Relaxed crystal structures

TlI (R3m), relaxed in r2SCAN+rVV10:
{"group": "R3m", "cell": {"a": 14.026, "c": 4.738}, "sites": [["Tl", "9b", 0.9113, 0.0887, 0.49], ["I", "9b", 0.1163, 0.8837, -0.0024]]}

TlI (R-3), relaxed in r2SCAN+rVV10:
{"group": "R-3", "cell": {"a": 12.068, "c": 11.684}, "sites": [["Tl", "18f", 0.1988, 0.166, 0.3349], ["I", "18f", 0.2545, 0.2181, 0.8605]]}

TlI (I41md), relaxed in r2SCAN+rVV10:
{"group": "I4_1md", "cell": {"a": 4.523, "c": 16.211}, "sites": [["Tl", "4a", 0, 0, 0], ["I", "4a", 0, 0, 0.4145]]}

TlI (I41/a), relaxed in r2SCAN+rVV10:
{"group": "I4_1/a", "origin": 1, "cell": {"a": 13.191, "c": 6.954}, "sites": [["Tl", "16f", 0.0979, 0.1639, 0.2795], ["I", "16f", 0.084, 0.1396, 0.768]]}

TlI (R-3), relaxed in r2SCAN+rVV10:
{"group": "R-3", "cell": {"a": 15.647, "c": 6.887}, "sites": [["Tl", "18f", 0.2455, 0.0381, 0.2814], ["I", "18f", 0.2047, 0.0346, 0.7669]]}
